Relaxed crystal structures

FeAuSe2 (I-42d), relaxed in r2SCAN:
{"group": "I-42d", "cell": {"a": 5.824, "c": 11.1}, "sites": [["Au", "4a", 0, 0, 0], ["Fe", "4b", 0, 0, 0.5], ["Se", "8d", 0.2818, 0.25, 0.125]]}

TlFeSe2 (I-42d), relaxed in r2SCAN:
{"group": "I-42d", "cell": {"a": 7.107, "c": 8.96}, "sites": [["Tl", "4a", 0, 0, 0], ["Fe", "4b", 0, 0, 0.5], ["Se", "8d", 0.3482, 0.25, 0.125]]}

FeSnSe2 (Pmmn), relaxed in r2SCAN:
{"group": "Pmmn", "origin": 1, "cell": {"a": 4.152, "b": 4.16, "c": 12.095}, "sites": [["Fe", "2a", 0, 0, -0.0002], ["Se", "2b", 0, 0.5, 0.1093], ["Sn", "2a", 0, 0, 0.3755], ["Se", "2a", 0, 0, 0.5998]]}

FeGeSe2 (Pmn21), relaxed in r2SCAN:
{"group": "Pmn2_1", "cell": {"a": 3.96, "b": 11.91, "c": 4.11}, "sites": [["Fe", "2a", 0, -0.0037, 0], ["Se", "2a", 0, 0.8841, 0.4999], ["Ge", "2a", 0, 0.3948, 0.0671], ["Se", "2a", 0, 0.6041, 0.9854]]}

FeGeSe2 (Aem2), relaxed in r2SCAN:
{"group": "Aem2", "cell": {"a": 11.922, "b": 5.601, "c": 5.737}, "sites": [["Fe", "4a", 0, 0, 0], ["Se", "4c", 0.1166, 0.25, 0.2499], ["Ge", "4c", 0.4005, 0.25, 0.2813], ["Se", "4c", 0.6118, 0.25, 0.2333]]}

FeGeSe2 (Pc), relaxed in r2SCAN:
{"group": "Pn", "cell": {"a": 3.961, "b": 11.948, "c": 4.069, "beta": 88.95}, "sites": [["Fe", "2a", 0, 0.0027, 0], ["Se", "2a", -0.0001, 0.1161, 0.4999], ["Ge", "2a", 0.0389, 0.4, 0.5137], ["Se", "2a", 0.028, 0.6109, 0.4404]]}
